Relaxed surfaces of Zn3Ni2Si (Fd-3m)

Miller indices refer to the conventional cell with roughly a = 10.6 Å. A slab's termination, or an adsorbate's site, needn't be the most stable one. Unless it was free, the lattice is the bulk crystal's, which may come from another functional.

A (100) slab with C added as an adsorbate (1 C, 16 Ni, 8 Si and 24 Zn atoms), relaxed in RPBE with the first 31 atoms held:
49
Lattice="7.6632 0 0 0 7.6632 0 0 0 24.1365" pbc="T T F"
Zn 4.164 2.486 5.938
Zn 7.331 2.486 5.938
Zn 4.164 5.177 5.938
Zn 7.331 5.177 5.938
Zn 1.916 3.832 6.11
Ni 1.916 1.301 6.689
Ni 1.916 6.362 6.689
Si 0.009 0 6.99
Si 3.823 0 6.99
Ni 5.747 1.286 7.489
Ni 5.747 6.377 7.489
Zn 5.747 3.832 7.843
Zn 0.526 2.357 8.53
Zn 3.305 2.357 8.53
Zn 0.526 5.306 8.53
Zn 3.305 5.306 8.53
Zn 1.916 0 9.13
Ni 4.426 0 9.384
Ni 7.069 0 9.384
Si 5.747 1.916 9.804
Si 5.747 5.747 9.804
Ni 4.426 3.832 10.225
Ni 7.069 3.832 10.225
Zn 1.916 3.832 10.478
Zn 0.481 1.434 11.159
Zn 3.35 1.434 11.159
Zn 0.481 6.229 11.159
Zn 3.35 6.229 11.159
Zn 5.747 0 11.84
Ni 5.747 2.51 12.093
Ni 5.747 5.153 12.093
Si 0.022 3.832 12.475
Si 3.81 3.832 12.475
Ni 1.916 2.488 12.994
Ni 1.916 5.175 12.994
Zn 1.916 0 13.141
Zn 4.27 1.528 13.93
Zn 7.225 1.528 13.93
Zn 4.27 6.135 13.93
Zn 7.225 6.135 13.93
Zn 5.747 3.832 14.494
Ni 0.504 3.832 14.728
Ni 3.328 3.832 14.728
Ni 0.685 0 15.482
Ni 3.146 0 15.482
Si 1.916 2.01 15.549
Si 1.916 5.653 15.549
Zn 5.747 0 15.574
C 1.916 3.832 16.026

A (100) slab with C added as an adsorbate (1 C, 16 Ni, 8 Si and 24 Zn atoms), relaxed in RPBE with the first 31 atoms held:
49
Lattice="7.6632 0 0 0 7.6632 0 0 0 24.1365" pbc="T T F"
Zn 4.164 2.486 5.938
Zn 7.331 2.486 5.938
Zn 4.164 5.177 5.938
Zn 7.331 5.177 5.938
Zn 1.916 3.832 6.11
Ni 1.916 1.301 6.689
Ni 1.916 6.362 6.689
Si 0.009 0 6.99
Si 3.823 0 6.99
Ni 5.747 1.286 7.489
Ni 5.747 6.377 7.489
Zn 5.747 3.832 7.843
Zn 0.526 2.357 8.53
Zn 3.305 2.357 8.53
Zn 0.526 5.306 8.53
Zn 3.305 5.306 8.53
Zn 1.916 0 9.13
Ni 4.426 0 9.384
Ni 7.069 0 9.384
Si 5.747 1.916 9.804
Si 5.747 5.747 9.804
Ni 4.426 3.832 10.225
Ni 7.069 3.832 10.225
Zn 1.916 3.832 10.478
Zn 0.481 1.434 11.159
Zn 3.35 1.434 11.159
Zn 0.481 6.229 11.159
Zn 3.35 6.229 11.159
Zn 5.747 0 11.84
Ni 5.747 2.51 12.093
Ni 5.747 5.153 12.093
Si 0.001 3.836 12.535
Si 3.826 3.836 12.519
Ni 1.887 2.491 12.942
Ni 1.94 5.146 12.919
Zn 1.871 0 13.162
Zn 4.301 1.422 13.71
Zn 7.177 1.54 13.934
Zn 7.164 6.104 13.946
Zn 4.254 6.079 14.005
Zn 5.746 3.824 14.684
Ni 3.185 3.701 14.822
Ni 0.61 3.934 14.798
Si 2.014 5.791 15.257
Ni 3.186 0.209 15.53
Si 1.548 1.989 15.509
Ni 0.612 7.609 15.517
C 3.478 2.066 15.605
Zn 5.739 7.582 15.64

A (100) slab (16 Ni, 8 Si and 24 Zn atoms), relaxed in RPBE with the first 31 atoms held:
48
Lattice="7.6632 0 0 0 7.6632 0 0 0 24.1365" pbc="T T F"
Zn 4.164 2.486 5.938
Zn 7.331 2.486 5.938
Zn 4.164 5.177 5.938
Zn 7.331 5.177 5.938
Zn 1.916 3.832 6.11
Ni 1.916 1.301 6.689
Ni 1.916 6.362 6.689
Si 0.009 0 6.99
Si 3.823 0 6.99
Ni 5.747 1.286 7.489
Ni 5.747 6.377 7.489
Zn 5.747 3.832 7.843
Zn 0.526 2.357 8.53
Zn 3.305 2.357 8.53
Zn 0.526 5.306 8.53
Zn 3.305 5.306 8.53
Zn 1.916 0 9.13
Ni 4.426 0 9.384
Ni 7.069 0 9.384
Si 5.747 1.916 9.804
Si 5.747 5.747 9.804
Ni 4.426 3.832 10.225
Ni 7.069 3.832 10.225
Zn 1.916 3.832 10.478
Zn 0.481 1.434 11.159
Zn 3.35 1.434 11.159
Zn 0.481 6.229 11.159
Zn 3.35 6.229 11.159
Zn 5.747 0 11.84
Ni 5.747 2.51 12.093
Ni 5.747 5.153 12.093
Si 3.855 3.832 12.562
Si 7.64 3.832 12.562
Ni 1.916 2.514 12.899
Ni 1.916 5.149 12.899
Zn 1.916 0 13.127
Zn 4.295 1.608 13.965
Zn 7.2 1.608 13.965
Zn 4.295 6.055 13.965
Zn 7.2 6.055 13.965
Ni 0.639 3.832 14.81
Ni 3.193 3.832 14.81
Zn 5.747 3.832 14.863
Si 1.916 1.919 15.274
Si 1.916 5.744 15.274
Ni 0.651 0 15.456
Ni 3.181 0 15.456
Zn 5.747 0 15.492

A (100) slab with O added as an adsorbate (16 Ni, 1 O, 8 Si and 24 Zn atoms), relaxed in RPBE with the first 31 atoms held:
49
Lattice="7.6632 0 0 0 7.6632 0 0 0 24.1365" pbc="T T F"
Zn 4.164 2.486 5.938
Zn 7.331 2.486 5.938
Zn 4.164 5.177 5.938
Zn 7.331 5.177 5.938
Zn 1.916 3.832 6.11
Ni 1.916 1.301 6.689
Ni 1.916 6.362 6.689
Si 0.009 0 6.99
Si 3.823 0 6.99
Ni 5.747 1.286 7.489
Ni 5.747 6.377 7.489
Zn 5.747 3.832 7.843
Zn 0.526 2.357 8.53
Zn 3.305 2.357 8.53
Zn 0.526 5.306 8.53
Zn 3.305 5.306 8.53
Zn 1.916 0 9.13
Ni 4.426 0 9.384
Ni 7.069 0 9.384
Si 5.747 1.916 9.804
Si 5.747 5.747 9.804
Ni 4.426 3.832 10.225
Ni 7.069 3.832 10.225
Zn 1.916 3.832 10.478
Zn 0.481 1.434 11.159
Zn 3.35 1.434 11.159
Zn 0.481 6.229 11.159
Zn 3.35 6.229 11.159
Zn 5.747 0 11.84
Ni 5.747 2.51 12.093
Ni 5.747 5.153 12.093
Si 3.857 3.818 12.544
Si 7.638 3.818 12.544
Ni 1.916 5.122 12.829
Ni 1.916 2.469 12.982
Zn 1.916 7.653 13.162
Zn 4.299 1.599 14.004
Zn 7.196 1.598 14.003
Zn 4.31 6.096 13.953
Zn 7.185 6.097 13.952
Ni 0.613 3.877 14.759
Ni 3.218 3.876 14.759
Zn 5.747 3.822 14.938
Si 1.916 5.731 15.135
Si 1.915 2.151 15.408
Zn 5.748 0.005 15.535
Ni 0.634 7.606 15.54
Ni 3.198 7.607 15.54
O 1.916 1.053 16.648

A (100) slab with O added as an adsorbate (16 Ni, 1 O, 8 Si and 24 Zn atoms), relaxed in RPBE with the first 31 atoms held:
49
Lattice="7.6632 0 0 0 7.6632 0 0 0 24.1365" pbc="T T F"
Zn 5.747 0 6.107
Ni 0.651 0 6.173
Ni 3.181 0 6.173
Si 1.916 1.921 6.345
Si 1.916 5.743 6.345
Ni 0.636 3.832 6.844
Ni 3.196 3.832 6.844
Zn 5.747 3.832 6.814
Zn 4.303 1.608 7.663
Zn 7.192 1.608 7.663
Zn 4.303 6.055 7.663
Zn 7.192 6.055 7.663
Zn 1.916 0 8.5
Ni 1.916 2.51 8.703
Ni 1.916 5.153 8.703
Si 0 3.832 9.123
Si 3.832 3.832 9.123
Ni 5.747 2.51 9.544
Ni 5.747 5.153 9.544
Zn 5.747 0 9.797
Zn 0.481 1.434 10.478
Zn 3.35 1.434 10.478
Zn 0.481 6.229 10.478
Zn 3.35 6.229 10.478
Zn 1.916 3.832 11.159
Ni 4.426 3.832 11.412
Ni 7.069 3.832 11.412
Si 5.747 1.916 11.832
Si 5.747 5.747 11.832
Ni 4.426 0 12.253
Ni 7.069 0 12.253
Zn 1.909 0 12.497
Zn 3.29 2.358 13.082
Zn 3.29 5.305 13.082
Zn 0.515 2.391 13.157
Zn 0.515 5.272 13.157
Zn 5.727 3.832 13.782
Ni 5.766 1.291 14.154
Ni 5.766 6.373 14.154
Si 0.039 0 14.622
Si 3.856 0 14.647
Ni 1.951 1.286 14.898
Ni 1.951 6.377 14.898
Zn 4.177 2.478 15.663
Zn 1.993 3.832 15.678
Zn 4.177 5.185 15.663
Zn 7.234 2.313 15.804
Zn 7.234 5.35 15.804
O 0.284 3.832 16.742

A (100) slab with O added as an adsorbate (16 Ni, 1 O, 8 Si and 24 Zn atoms), relaxed in RPBE with the first 31 atoms held:
49
Lattice="7.6632 0 0 0 7.6632 0 0 0 24.1365" pbc="T T F"
Zn 5.747 0 6.107
Ni 0.651 0 6.173
Ni 3.181 0 6.173
Si 1.916 1.921 6.345
Si 1.916 5.743 6.345
Ni 0.636 3.832 6.844
Ni 3.196 3.832 6.844
Zn 5.747 3.832 6.814
Zn 4.303 1.608 7.663
Zn 7.192 1.608 7.663
Zn 4.303 6.055 7.663
Zn 7.192 6.055 7.663
Zn 1.916 0 8.5
Ni 1.916 2.51 8.703
Ni 1.916 5.153 8.703
Si 0 3.832 9.123
Si 3.832 3.832 9.123
Ni 5.747 2.51 9.544
Ni 5.747 5.153 9.544
Zn 5.747 0 9.797
Zn 0.481 1.434 10.478
Zn 3.35 1.434 10.478
Zn 0.481 6.229 10.478
Zn 3.35 6.229 10.478
Zn 1.916 3.832 11.159
Ni 4.426 3.832 11.412
Ni 7.069 3.832 11.412
Si 5.747 1.916 11.832
Si 5.747 5.747 11.832
Ni 4.426 0 12.253
Ni 7.069 0 12.253
Zn 1.891 0.029 12.556
Zn 3.26 2.359 13.103
Zn 0.508 5.324 13.081
Zn 3.304 5.319 13.076
Zn 0.453 2.349 13.198
Zn 5.751 3.864 13.794
Ni 5.722 1.317 14.093
Ni 5.759 6.426 14.185
Si 3.816 0.04 14.622
Ni 1.896 6.394 14.85
Si 7.562 0.007 15.011
Ni 1.929 1.312 14.996
Zn 1.892 3.874 15.329
Zn 4.137 2.527 15.687
Zn 4.144 5.222 15.678
Zn 7.329 5.181 15.715
Zn 7.097 2.688 15.891
O 0.201 0.935 16.381
